Relaxed structures from a DFT study of interstitial H in a stack of amorphous HfO2 between TiN(001) electrodes with 5.2 more O per nm²

They can include metastable forms and reference structures, such as a clean host or a free molecule. Learned potentials proposed many of the starting structures, and made any amorphous part.

A periodic cell (HHf53N65O118Ti65), relaxed in r2SCAN:
302
Lattice="10.79 0 0 0 10.79 0 0.7237 -0.3621 28.615" pbc="T T T"
Ti 10.073 3.136 0.047
N 2.088 10.217 0.02
Ti 4.327 10.676 0.023
N 3.88 1.916 0.124
N 9.665 5.216 0.084
N 2.991 6.076 0.105
N 7.194 6.885 0.126
Ti 2.48 8.164 0.057
N 8.844 9.375 0.116
N 6.333 0.261 0.201
N 10.456 1.095 0.223
N 7.974 2.733 0.223
N 1.348 3.548 0.191
N 5.533 4.41 0.18
N 0.504 7.718 0.16
N 4.748 8.578 0.162
Ti 6.377 0.279 2.231
N 8.408 0.662 2.214
Ti 10.441 1.043 2.235
N 1.767 1.492 2.181
Ti 3.89 1.917 2.221
N 5.926 2.324 2.211
Ti 7.963 2.725 2.229
N 10.063 3.156 2.197
Ti 1.367 3.551 2.248
N 3.437 3.988 2.17
Ti 5.522 4.383 2.221
N 7.592 4.817 2.2
Ti 9.654 5.247 2.242
N 0.935 5.646 2.186
Ti 3.003 6.062 2.217
N 5.099 6.485 2.184
Ti 7.201 6.895 2.232
N 9.237 7.308 2.19
Ti 0.475 7.753 2.214
N 2.588 8.153 2.159
Ti 4.703 8.57 2.2
N 6.77 8.973 2.188
Ti 8.854 9.39 2.214
N 0.096 9.803 2.239
Ti 2.114 10.224 2.203
N 4.252 10.631 2.168
N 6.335 0.256 4.35
N 10.48 1.084 4.35
Ti 1.767 1.491 4.312
N 3.846 1.912 4.33
N 7.993 2.735 4.343
Ti 10.068 3.147 4.315
N 1.355 3.573 4.341
Ti 3.434 3.977 4.303
N 5.504 4.395 4.319
N 9.658 5.236 4.32
Ti 0.934 5.65 4.315
N 3.013 6.063 4.304
Ti 5.088 6.483 4.333
N 7.169 6.899 4.307
N 0.52 7.731 4.329
Ti 2.603 8.156 4.309
N 4.675 8.563 4.308
Ti 6.745 8.98 4.334
N 8.822 9.391 4.336
N 2.18 10.221 4.311
Ti 4.252 10.636 4.288
Ti 8.41 0.67 4.366
Ti 5.924 2.315 4.354
Ti 7.585 4.809 4.359
Ti 9.241 7.322 4.354
Ti 10.889 9.814 4.377
Ti 8.004 2.7 6.449
Ti 1.368 3.56 6.427
Ti 5.477 4.345 6.41
Ti 9.697 5.215 6.417
Ti 2.982 6.039 6.394
N 5.088 6.473 6.427
Ti 7.183 6.926 6.394
Ti 0.518 7.745 6.436
Ti 4.671 8.602 6.407
Ti 2.21 10.254 6.433
N 4.259 10.637 6.439
Ti 6.308 0.258 6.473
N 8.406 0.671 6.505
Ti 10.492 1.113 6.457
N 1.771 1.509 6.482
Ti 3.842 1.899 6.456
N 5.917 2.314 6.491
N 10.076 3.16 6.465
N 3.427 3.976 6.466
N 7.583 4.814 6.462
N 0.939 5.652 6.464
N 9.242 7.327 6.487
N 2.598 8.151 6.457
N 6.736 8.978 6.497
Ti 8.792 9.424 6.458
N 10.901 9.817 6.503
N 2.995 6.034 8.436
N 10.519 1.114 8.528
N 3.827 1.921 8.504
N 7.983 2.751 8.513
N 1.372 3.582 8.549
N 5.528 4.369 8.5
Ti 7.612 4.829 8.472
N 9.638 5.252 8.465
Ti 5.096 6.43 8.478
N 7.173 6.876 8.466
N 0.541 7.767 8.548
N 4.645 8.56 8.505
N 2.21 10.244 8.495
N 6.318 0.248 8.584
Ti 9.194 7.35 8.644
Ti 2.652 8.154 8.594
N 8.789 9.395 8.556
Ti 10.931 9.853 8.649
Ti 0.955 5.643 8.707
Ti 8.416 0.67 8.841
Ti 1.765 1.529 8.834
Ti 5.927 2.318 8.812
Ti 3.403 3.981 8.816
Ti 6.659 8.93 8.775
Ti 10.073 3.176 8.869
Ti 4.232 -0.083 9.01
O 5.022 6.183 10.334
O 0.717 5.82 10.498
O 2.67 8.007 10.487
O 0.28 9.821 10.525
O 8.642 0.829 10.576
O 5.721 2.472 10.605
O 9.951 3.466 10.584
O 3.662 3.859 10.637
O 7.643 4.718 10.638
O 9.331 7.362 10.563
O 6.378 8.527 10.598
O 4.165 0.224 10.719
O 1.871 1.493 10.717
H 7.936 3.788 10.745
Hf 0.681 7.881 11.249
Hf 5.603 4.482 11.288
Hf 9.738 5.292 11.642
Hf 4.386 7.646 11.586
Hf 7.94 8.41 11.919
Hf 3.766 2.002 11.951
Hf 1.015 0.21 12.084
O 7.312 10.343 12.386
Hf 8.474 1.212 12.538
O 7.388 2.798 12.598
O 1.613 9.13 12.648
O 5.521 6.123 12.693
O 10.94 6.626 12.712
O 9.712 8.961 12.691
O 8.341 6.478 12.805
O 3.012 6.811 12.854
O 10.487 1.384 13.01
O 4.87 3.647 13.005
O 4.538 9.018 12.998
O 2.417 3.45 13.05
O 2.571 0.842 13.176
O 10.068 4.208 13.206
O 4.997 1.142 13.58
O 7.02 8.266 13.76
Hf 3.357 5.152 13.935
Hf 6.103 10.095 14.047
Hf 0.705 3.253 14.136
Hf 9.75 7.496 14.145
Hf 2.826 8.614 14.259
Hf 6.328 2.744 14.397
Hf 6.651 6.29 14.425
O 7.525 1 14.497
O 7.399 4.455 14.696
O 1.618 4.933 14.993
O 0.803 7.817 14.98
Hf 3.344 0.945 15.206
O 4.914 5.241 15.223
O 4.389 9.853 15.266
O 1.889 10.123 15.266
O 8.569 6.468 15.542
O 3.201 7.014 15.492
O 9.258 8.904 15.524
O 1.733 2.1 15.608
O 10.181 3.305 15.822
O 10.109 0.658 15.874
O 4.795 2.389 15.861
O 6.834 9.902 16.038
O 6.203 7.297 16.196
Hf 11.016 9.566 16.306
O 7.402 2.69 16.418
Hf 8.722 4.511 16.357
Hf 1.374 6.48 16.543
Hf 8.214 0.696 16.55
Hf 4.571 6.386 17.082
Hf 7.896 8.204 17.064
O 3.558 0.435 17.213
Hf 11.165 2.003 17.164
O 10.495 5.512 17.173
Hf 5.088 9.814 17.323
O 0.633 8.034 17.544
Hf 5.695 2.741 17.681
O 4.024 8.234 17.702
O 5.779 4.748 17.844
O 8.996 9.883 17.774
O 0.795 0.066 17.863
O 6.469 0.779 17.918
O 2.736 5.799 17.879
O 9.363 1.665 18.147
O 8.428 4.306 18.326
O 8.194 6.676 18.313
O 6.512 8.844 18.506
O 1.75 2.226 18.634
Hf 2.649 0.415 19.047
Hf 9.97 5.881 19.099
O 4.536 2.042 19.226
O 10.696 3.928 19.435
O 4.932 6.465 19.375
O 4.561 10.236 19.45
Hf 10.088 10.488 19.434
O 6.827 2.846 19.642
Hf 6.88 5.468 19.591
Hf 8.893 2.852 19.86
O 9.682 8.379 19.883
Hf 6.291 0.663 19.992
Hf 2.926 6.106 20.008
O 0.928 6.538 20
O 1.318 9.901 19.991
O 2.954 4.107 20.142
O 8.32 0.666 20.344
Hf 5.261 8.351 20.259
O 10.599 1.511 20.488
Hf 1.287 2.958 20.626
O 8.682 5.061 20.623
O 7.147 7.279 20.6
O 3.071 8.014 20.782
O 2.675 1.338 20.866
Hf 4.468 3.038 21.014
Hf 0.783 8.313 21.083
O 5.669 4.65 21.33
O 6.436 9.755 21.267
Hf 8.493 8.465 21.617
O 10.161 9.899 21.588
O 5.535 1.439 21.748
O 8.913 2.883 21.97
O 0.591 4.311 22.038
O 2.991 5.91 22.137
O 9.886 7.134 22.132
O 5.226 7.414 22.16
Hf 9.581 0.966 22.365
O 3.886 9.99 22.415
O 3.026 2.997 22.55
Hf 9.441 4.989 22.657
Hf 2.732 0.813 22.87
O 0.709 1.41 22.997
O 1.408 8.364 23.025
O 8.144 10.314 22.964
Hf 3.478 7.857 23.07
Hf 5.818 -0.156 23.155
Hf 5.872 5.611 23.162
O 7.736 5.985 23.192
Hf 2.015 4.732 23.462
O 4.237 1.159 24.21
O 10.894 5.739 24.186
O 6.421 3.773 24.251
O 6.829 1.129 24.407
O 9.3 3.883 24.413
O 3.945 4.512 24.401
O 9.447 1.181 24.532
O 6.566 9.201 24.451
O 1.863 -0.041 24.569
O 2.414 6.611 24.612
O 4.965 6.802 24.572
O 9.648 8.83 24.598
O 4.017 9.079 24.689
O 1.224 3.355 24.849
Hf 11.22 7.716 24.758
Hf 4.876 2.83 25.107
Hf 8.304 10.17 25.121
Hf 11.404 1.464 25.214
Hf 7.927 2.626 25.244
Hf 10.501 4.615 25.95
Hf 5.577 8.273 25.95
Hf 3.671 5.78 26.067
Hf 2.947 9.932 26.107
O 1.221 8.833 26.36
O 6.238 2.532 26.57
O 10.169 6.669 26.564
O 10.233 -0.2 26.736
O 8.079 0.988 26.741
O 2.259 1.055 26.74
O 8.482 4.22 26.727
O 7.502 8.813 26.724
O 10.632 2.675 26.798
O 4.029 3.783 26.761
O 1.688 5.25 26.753
O 5.684 6.253 26.795
O 3.585 7.803 26.815
O 4.939 10.15 26.786
Ti 11.346 9.558 28.044
Ti 9.127 0.395 28.22
Ti 6.722 1.908 28.239
Ti 9.998 6.885 28.367
Ti 8.281 4.439 28.509
Ti 7.525 8.623 28.55
Ti 2.445 1.157 28.579
Ti 4.173 3.582 28.603
Ti 1.671 5.245 28.59
Ti 5.875 6.124 28.59

A periodic cell (HHf53N65O118Ti65), relaxed in r2SCAN:
302
Lattice="10.79 0 0 0 10.79 0 0.7237 -0.3621 28.615" pbc="T T T"
Ti 10.077 3.128 0.048
N 2.093 10.209 0.034
Ti 4.329 10.666 0.029
N 3.882 1.908 0.132
N 9.671 5.208 0.086
N 2.996 6.068 0.112
N 7.198 6.878 0.125
Ti 2.484 8.16 0.062
N 8.847 9.368 0.12
N 6.337 0.254 0.204
N 10.46 1.086 0.23
N 7.978 2.722 0.224
N 1.353 3.539 0.198
N 5.535 4.402 0.18
N 0.51 7.71 0.168
N 4.752 8.572 0.17
Ti 6.376 0.271 2.235
N 8.414 0.652 2.22
Ti 10.448 1.03 2.24
N 1.772 1.482 2.193
Ti 3.891 1.906 2.227
N 5.93 2.314 2.214
Ti 7.971 2.718 2.232
N 10.069 3.145 2.199
N 3.441 3.977 2.176
Ti 5.532 4.37 2.224
N 7.597 4.807 2.191
Ti 9.654 5.241 2.245
N 0.941 5.637 2.192
Ti 3.01 6.055 2.225
N 5.104 6.477 2.187
Ti 7.202 6.883 2.233
N 9.243 7.299 2.191
Ti 0.482 7.746 2.218
N 2.594 8.142 2.169
Ti 4.706 8.562 2.205
N 6.774 8.965 2.193
Ti 8.861 9.378 2.221
Ti 2.125 10.215 2.226
N 4.257 10.622 2.179
Ti 1.368 3.537 2.255
N 0.101 9.792 2.254
Ti 1.773 1.49 4.328
N 3.851 1.901 4.339
N 7.996 2.728 4.348
Ti 10.071 3.135 4.319
N 1.361 3.562 4.346
Ti 3.441 3.971 4.31
N 5.513 4.386 4.326
Ti 7.59 4.799 4.333
N 9.661 5.223 4.326
Ti 0.941 5.632 4.32
N 3.02 6.048 4.308
Ti 5.095 6.47 4.333
N 7.176 6.885 4.311
N 0.526 7.717 4.337
Ti 2.606 8.133 4.325
N 4.681 8.55 4.319
Ti 6.755 8.97 4.342
N 8.825 9.379 4.334
N 2.184 10.208 4.346
Ti 4.266 10.625 4.302
N 6.34 0.245 4.354
Ti 8.409 0.66 4.371
N 10.485 1.074 4.357
Ti 5.927 2.305 4.357
Ti 9.249 7.309 4.357
Ti 10.887 9.804 4.394
Ti 1.364 3.554 6.424
Ti 5.523 4.339 6.418
Ti 9.668 5.199 6.42
Ti 3.007 6.016 6.384
N 5.101 6.456 6.437
Ti 7.189 6.877 6.396
Ti 4.683 8.584 6.424
Ti 8.79 9.402 6.435
Ti 2.221 10.23 6.422
Ti 6.309 0.259 6.466
N 8.405 0.663 6.5
Ti 10.495 1.104 6.467
N 1.776 1.494 6.504
Ti 3.841 1.896 6.471
N 5.924 2.307 6.494
Ti 8.01 2.721 6.452
N 10.079 3.15 6.468
N 3.439 3.967 6.465
N 7.59 4.801 6.471
N 0.943 5.634 6.466
N 9.246 7.309 6.489
Ti 0.525 7.717 6.454
N 2.606 8.126 6.469
N 6.743 8.965 6.497
N 10.899 9.802 6.52
N 4.262 10.623 6.459
N 10.512 1.104 8.526
N 3.833 1.92 8.508
N 7.987 2.747 8.515
N 5.557 4.356 8.511
N 9.639 5.237 8.481
N 3.008 6.018 8.455
Ti 5.144 6.421 8.519
N 7.181 6.87 8.453
N 0.542 7.742 8.539
N 4.66 8.523 8.51
N 6.326 0.244 8.586
N 1.374 3.571 8.564
Ti 9.204 7.315 8.648
Ti 2.688 7.994 8.585
N 8.797 9.389 8.568
Ti 10.785 9.826 8.623
N 2.25 10.243 8.57
Ti 7.63 4.817 8.688
Ti 0.939 5.604 8.725
Ti 8.392 0.684 8.833
Ti 1.758 1.613 8.835
Ti 5.941 2.331 8.815
Ti 6.699 8.916 8.767
Ti 10.05 3.154 8.89
Ti 3.437 3.993 8.859
Ti 4.32 -0.069 9.009
H 2.111 10.082 9.573
O 5.06 6.141 10.353
O 0.682 5.789 10.498
O 2.664 7.993 10.482
O 0.322 9.81 10.496
O 8.624 0.837 10.566
O 5.706 2.433 10.606
O 9.96 3.417 10.598
O 3.69 3.849 10.645
O 7.64 4.914 10.579
O 9.334 7.373 10.56
O 6.408 8.54 10.589
O 4.162 0.216 10.706
O 1.841 1.461 10.709
Hf 5.78 4.418 11.328
Hf 0.658 7.848 11.268
Hf 9.63 5.248 11.596
Hf 4.39 7.604 11.591
Hf 7.949 8.451 11.925
Hf 3.732 2.03 11.959
Hf 0.954 0.2 12.108
O 7.354 10.403 12.398
Hf 8.415 1.363 12.486
O 7.273 2.948 12.565
O 1.606 9.128 12.643
O 5.496 6.107 12.726
O 10.901 6.579 12.704
O 9.755 8.945 12.668
O 8.31 6.503 12.818
O 2.989 6.812 12.842
O 10.415 1.394 12.994
O 2.384 3.46 13.025
O 4.83 3.652 13.023
O 4.539 9.013 12.974
O 2.526 0.854 13.165
O 9.994 4.179 13.182
O 4.96 1.16 13.577
O 7.003 8.305 13.742
Hf 3.371 5.15 13.91
Hf 6.097 10.139 14.023
Hf 0.673 3.298 14.124
Hf 9.757 7.481 14.134
Hf 2.827 8.618 14.243
Hf 6.269 2.809 14.422
Hf 6.652 6.323 14.421
O 7.503 1.1 14.464
O 7.393 4.484 14.715
O 1.608 4.95 14.972
O 0.807 7.817 14.968
Hf 3.317 0.95 15.194
O 4.914 5.228 15.232
O 4.383 9.864 15.246
O 1.879 10.128 15.252
O 8.567 6.49 15.548
O 3.208 7.018 15.479
O 9.258 8.91 15.503
O 1.709 2.116 15.584
O 10.162 3.326 15.819
O 10.097 0.673 15.864
O 4.764 2.399 15.873
O 6.835 9.946 16.005
O 6.194 7.327 16.187
Hf 11.005 9.576 16.292
O 7.381 2.722 16.439
Hf 8.709 4.535 16.367
Hf 8.203 0.736 16.529
Hf 1.374 6.49 16.532
Hf 11.158 2.015 17.149
Hf 4.569 6.395 17.074
Hf 7.897 8.225 17.05
O 3.544 0.436 17.202
O 10.496 5.523 17.175
Hf 5.083 9.825 17.303
O 0.628 8.045 17.53
Hf 5.678 2.754 17.688
O 4.021 8.246 17.691
O 5.774 4.762 17.85
O 8.989 9.902 17.756
O 0.784 0.078 17.852
O 6.456 0.791 17.908
O 2.735 5.811 17.874
O 9.355 1.684 18.137
O 8.421 4.326 18.338
O 8.191 6.693 18.299
O 6.509 8.864 18.491
O 1.743 2.236 18.623
Hf 2.642 0.423 19.039
Hf 9.965 5.899 19.097
O 4.525 2.044 19.229
O 10.689 3.942 19.436
O 4.928 6.479 19.373
O 4.554 10.243 19.441
Hf 10.082 10.497 19.421
O 6.818 2.849 19.64
Hf 6.877 5.483 19.59
Hf 8.888 2.862 19.857
O 9.68 8.385 19.874
Hf 6.286 0.668 19.982
Hf 2.925 6.114 20.004
O 0.927 6.549 19.996
O 1.313 9.907 19.979
O 2.953 4.115 20.139
O 8.316 0.672 20.335
Hf 5.256 8.363 20.252
O 10.594 1.518 20.482
Hf 1.282 2.967 20.613
O 8.678 5.075 20.627
O 7.145 7.294 20.59
O 3.067 8.022 20.782
O 2.664 1.342 20.863
Hf 4.467 3.044 21.015
Hf 0.782 8.323 21.079
O 5.668 4.658 21.327
O 6.434 9.764 21.262
Hf 8.493 8.474 21.61
O 10.158 9.907 21.58
O 5.532 1.444 21.744
O 8.912 2.889 21.967
O 0.592 4.313 22.037
O 2.99 5.914 22.136
O 9.885 7.144 22.128
O 5.226 7.421 22.157
Hf 9.58 0.971 22.361
O 3.886 9.995 22.417
O 3.031 3 22.551
Hf 9.441 4.993 22.655
Hf 2.731 0.818 22.867
O 0.707 1.407 22.998
O 1.407 8.369 23.024
O 8.144 10.316 22.962
Hf 5.82 -0.148 23.149
Hf 3.478 7.86 23.067
Hf 5.875 5.616 23.16
O 7.737 5.992 23.191
Hf 2.015 4.734 23.461
O 4.239 1.162 24.207
O 10.893 5.742 24.187
O 6.423 3.78 24.253
O 6.83 1.137 24.402
O 9.3 3.886 24.413
O 3.943 4.512 24.404
O 9.447 1.182 24.532
O 6.562 9.21 24.453
O 1.869 -0.037 24.572
O 2.415 6.611 24.614
O 4.967 6.803 24.573
O 9.648 8.832 24.602
O 4.013 9.075 24.691
O 1.223 3.355 24.847
Hf 11.221 7.717 24.755
Hf 4.88 2.83 25.106
Hf 8.303 10.172 25.121
Hf 11.404 1.462 25.213
Hf 7.929 2.628 25.246
Hf 5.578 8.272 25.949
Hf 10.501 4.614 25.951
Hf 3.671 5.777 26.069
Hf 2.947 9.929 26.109
O 1.223 8.83 26.362
O 6.238 2.527 26.572
O 10.173 6.666 26.568
O 10.235 -0.202 26.741
O 2.261 1.049 26.749
O 8.078 0.982 26.741
O 8.487 4.213 26.731
O 7.502 8.809 26.726
O 10.638 2.672 26.8
O 4.031 3.779 26.764
O 1.692 5.245 26.758
O 5.684 6.251 26.798
O 3.586 7.799 26.821
O 4.939 10.146 26.793
Ti 11.345 9.556 28.045
Ti 9.124 0.389 28.223
Ti 6.722 1.903 28.24
Ti 10.003 6.877 28.371
Ti 8.286 4.431 28.519
Ti 2.451 1.148 28.585
Ti 4.177 3.576 28.605
Ti 1.676 5.236 28.595
Ti 5.878 6.114 28.592
Ti 7.53 8.613 28.55

A periodic cell (HHf53N65O118Ti65), relaxed in r2SCAN:
302
Lattice="10.79 0 0 0 10.79 0 0.7237 -0.3621 28.615" pbc="T T T"
Ti 10.08 3.142 0.047
N 2.093 10.223 0.02
Ti 4.333 10.683 0.024
N 3.887 1.922 0.124
N 9.672 5.221 0.082
N 2.996 6.082 0.107
N 7.2 6.893 0.125
Ti 2.478 8.167 0.056
N 8.85 9.382 0.116
N 6.341 0.266 0.201
N 10.463 1.102 0.224
N 7.982 2.737 0.222
N 1.355 3.554 0.193
N 5.538 4.415 0.178
N 0.511 7.723 0.16
N 4.762 8.584 0.165
Ti 6.384 0.287 2.23
N 8.416 0.669 2.214
Ti 10.45 1.05 2.235
N 1.774 1.5 2.182
Ti 3.897 1.925 2.221
N 5.934 2.331 2.21
Ti 7.971 2.735 2.23
N 10.072 3.163 2.197
Ti 1.374 3.557 2.25
N 3.445 3.994 2.172
Ti 5.533 4.391 2.223
N 7.6 4.825 2.193
Ti 9.66 5.253 2.243
N 0.943 5.651 2.189
Ti 3.012 6.067 2.218
N 5.107 6.492 2.185
Ti 7.207 6.9 2.233
N 9.245 7.314 2.189
Ti 0.483 7.758 2.217
N 2.597 8.158 2.159
Ti 4.708 8.574 2.196
N 6.778 8.98 2.198
Ti 8.865 9.397 2.211
N 0.103 9.808 2.237
Ti 2.123 10.23 2.203
N 4.26 10.638 2.168
N 6.343 0.268 4.339
N 10.489 1.093 4.349
Ti 1.776 1.505 4.314
N 3.854 1.921 4.331
N 8.002 2.748 4.347
Ti 10.077 3.16 4.315
N 1.365 3.581 4.345
Ti 3.442 3.988 4.303
N 5.516 4.405 4.33
Ti 7.596 4.817 4.337
N 9.664 5.242 4.328
Ti 0.944 5.651 4.317
N 3.022 6.069 4.31
Ti 5.098 6.486 4.332
N 7.178 6.901 4.309
N 0.529 7.736 4.33
Ti 2.608 8.156 4.313
N 4.68 8.569 4.301
N 8.834 9.398 4.325
N 2.188 10.228 4.311
Ti 4.258 10.646 4.287
Ti 8.419 0.684 4.363
Ti 5.931 2.328 4.356
Ti 9.252 7.322 4.354
Ti 6.755 8.988 4.369
Ti 10.898 9.821 4.375
Ti 6.315 0.297 6.449
Ti 1.375 3.572 6.436
Ti 5.514 4.359 6.428
Ti 9.681 5.219 6.432
Ti 3.009 6.035 6.405
N 5.099 6.479 6.44
Ti 7.191 6.886 6.399
Ti 0.536 7.742 6.438
Ti 4.649 8.603 6.401
Ti 8.83 9.433 6.44
Ti 2.21 10.263 6.431
N 4.264 10.648 6.433
N 8.416 0.685 6.494
Ti 10.498 1.124 6.454
N 1.78 1.52 6.485
Ti 3.846 1.918 6.459
N 5.927 2.332 6.496
Ti 8.016 2.741 6.457
N 10.086 3.17 6.467
N 3.442 3.987 6.465
N 7.593 4.823 6.478
N 0.948 5.656 6.47
N 9.25 7.331 6.486
N 2.602 8.153 6.458
N 6.745 8.987 6.479
N 10.913 9.824 6.498
N 10.528 1.117 8.528
N 3.835 1.929 8.506
N 7.996 2.756 8.514
N 5.552 4.382 8.527
N 9.644 5.255 8.478
N 3.015 6.038 8.455
Ti 5.117 6.458 8.519
N 7.179 6.918 8.472
N 0.54 7.768 8.544
N 4.649 8.569 8.487
Ti 6.694 8.976 8.511
N 8.81 9.408 8.533
N 2.218 10.246 8.498
N 6.329 0.261 8.562
N 1.39 3.588 8.552
Ti 9.198 7.369 8.629
Ti 2.661 8.159 8.595
Ti 7.634 4.838 8.679
Ti 0.962 5.641 8.715
Ti 10.929 9.855 8.651
Ti 8.429 0.681 8.821
Ti 1.781 1.536 8.825
Ti 5.942 2.32 8.804
Ti 10.079 3.168 8.877
Ti 3.427 3.996 8.858
Ti 4.239 -0.086 8.979
O 5.136 6.222 10.375
O 0.675 5.801 10.491
O 2.635 7.971 10.49
O 11.048 9.806 10.532
O 8.616 0.803 10.56
O 5.706 2.44 10.606
O 9.994 3.418 10.586
O 7.641 4.9 10.584
O 9.305 7.383 10.561
O 6.268 8.731 10.648
O 4.229 0.184 10.701
O 1.909 1.478 10.71
O 3.709 3.895 10.652
H 6.041 9.644 10.922
Hf 5.765 4.431 11.298
Hf 0.646 7.85 11.253
Hf 9.635 5.229 11.584
Hf 4.281 7.54 11.648
Hf 3.783 1.998 11.944
Hf 7.961 8.371 11.939
Hf 1.017 0.205 12.072
O 7.291 10.343 12.372
Hf 8.447 1.255 12.5
O 7.344 2.841 12.582
O 10.863 6.594 12.688
O 9.656 8.932 12.742
O 1.566 9.111 12.653
O 5.402 6.05 12.773
O 8.277 6.461 12.816
O 2.907 6.766 12.883
O 10.462 1.366 12.973
O 2.421 3.411 13.038
O 4.88 3.601 13.013
O 4.496 8.976 12.98
O 2.585 0.806 13.16
O 10.025 4.186 13.18
O 4.996 1.112 13.577
O 6.96 8.247 13.745
Hf 3.399 5.092 13.903
Hf 0.687 3.277 14.119
Hf 6.09 10.085 14.051
Hf 9.737 7.432 14.165
Hf 2.79 8.603 14.271
Hf 6.31 2.727 14.402
O 7.527 1 14.474
Hf 6.612 6.28 14.452
O 7.365 4.445 14.707
O 1.631 4.922 14.971
O 0.789 7.79 14.975
Hf 3.328 0.93 15.196
O 4.884 5.218 15.272
O 4.376 9.833 15.26
O 1.867 10.111 15.274
O 3.199 7.041 15.526
O 9.24 8.863 15.527
O 1.717 2.089 15.577
O 8.539 6.439 15.553
O 10.167 3.286 15.8
O 10.096 0.635 15.862
O 4.78 2.368 15.86
O 6.826 9.902 16.028
O 6.184 7.298 16.213
Hf 10.991 9.541 16.308
O 7.392 2.675 16.42
Hf 8.707 4.485 16.355
Hf 8.207 0.691 16.541
Hf 1.376 6.456 16.532
Hf 11.162 1.98 17.139
Hf 4.556 6.379 17.107
Hf 7.885 8.198 17.075
O 3.544 0.422 17.206
O 10.488 5.485 17.155
Hf 5.078 9.81 17.322
O 0.611 8.001 17.54
Hf 5.682 2.735 17.682
O 4.027 8.232 17.752
O 8.993 9.878 17.763
O 0.785 0.049 17.854
O 6.455 0.771 17.912
O 5.775 4.741 17.857
O 2.722 5.788 17.889
O 9.361 1.662 18.135
O 8.42 4.299 18.325
O 8.192 6.673 18.318
O 6.512 8.854 18.511
O 1.734 2.217 18.621
Hf 2.639 0.411 19.044
Hf 9.971 5.873 19.083
O 4.523 2.041 19.221
O 10.689 3.929 19.435
O 4.921 6.452 19.387
Hf 10.083 10.486 19.43
O 4.553 10.241 19.452
O 6.822 2.829 19.638
Hf 6.876 5.466 19.599
Hf 8.888 2.846 19.855
O 9.669 8.392 19.88
Hf 6.286 0.656 19.989
Hf 2.912 6.104 20.018
O 0.914 6.537 20.007
O 1.311 9.899 19.988
O 2.945 4.103 20.143
O 8.316 0.655 20.336
Hf 5.246 8.348 20.251
O 10.592 1.509 20.485
Hf 1.278 2.957 20.619
O 8.681 5.061 20.619
O 7.137 7.278 20.597
O 3.059 8.013 20.786
O 2.666 1.339 20.862
Hf 4.462 3.033 21.013
Hf 0.771 8.315 21.088
O 5.668 4.641 21.33
O 6.426 9.749 21.268
Hf 8.481 8.474 21.608
O 10.16 9.902 21.591
O 5.528 1.433 21.745
O 8.907 2.881 21.964
O 0.59 4.306 22.038
O 2.989 5.906 22.14
O 9.871 7.14 22.131
O 5.217 7.412 22.157
Hf 9.579 0.966 22.363
O 3.878 9.991 22.415
O 3.031 2.994 22.555
Hf 9.437 4.992 22.652
Hf 2.728 0.815 22.869
O 0.707 1.41 22.997
O 1.403 8.362 23.027
O 8.14 10.316 22.959
Hf 3.473 7.859 23.07
Hf 5.811 -0.158 23.155
Hf 5.865 5.609 23.159
O 7.728 5.976 23.191
Hf 2.011 4.73 23.465
O 4.236 1.155 24.212
O 6.416 3.77 24.25
O 10.893 5.742 24.184
O 6.828 1.127 24.407
O 9.298 3.886 24.41
O 3.942 4.513 24.403
O 6.568 9.199 24.447
O 9.445 1.184 24.529
O 1.863 -0.04 24.571
O 2.414 6.613 24.614
O 4.964 6.803 24.573
O 9.652 8.839 24.603
O 4.021 9.082 24.687
O 1.221 3.355 24.848
Hf 11.219 7.718 24.764
Hf 4.872 2.829 25.108
Hf 8.301 10.176 25.115
Hf 11.402 1.462 25.215
Hf 7.924 2.63 25.241
Hf 10.499 4.617 25.948
Hf 5.579 8.274 25.947
Hf 3.673 5.783 26.068
Hf 2.952 9.937 26.107
O 1.226 8.838 26.363
O 6.238 2.532 26.569
O 10.173 6.673 26.564
O 10.245 -0.187 26.736
O 8.084 0.992 26.738
O 2.268 1.061 26.74
O 8.485 4.221 26.727
O 7.507 8.818 26.72
O 10.637 2.679 26.799
O 4.033 3.788 26.763
O 1.691 5.252 26.754
O 5.688 6.259 26.796
O 3.59 7.808 26.816
O 4.945 10.152 26.787
Ti 11.353 9.566 28.045
Ti 9.132 0.405 28.217
Ti 6.724 1.917 28.239
Ti 10.006 6.888 28.369
Ti 8.288 4.441 28.514
Ti 7.532 8.627 28.539
Ti 2.452 1.165 28.578
Ti 4.182 3.589 28.606
Ti 1.676 5.248 28.591
Ti 5.885 6.128 28.591
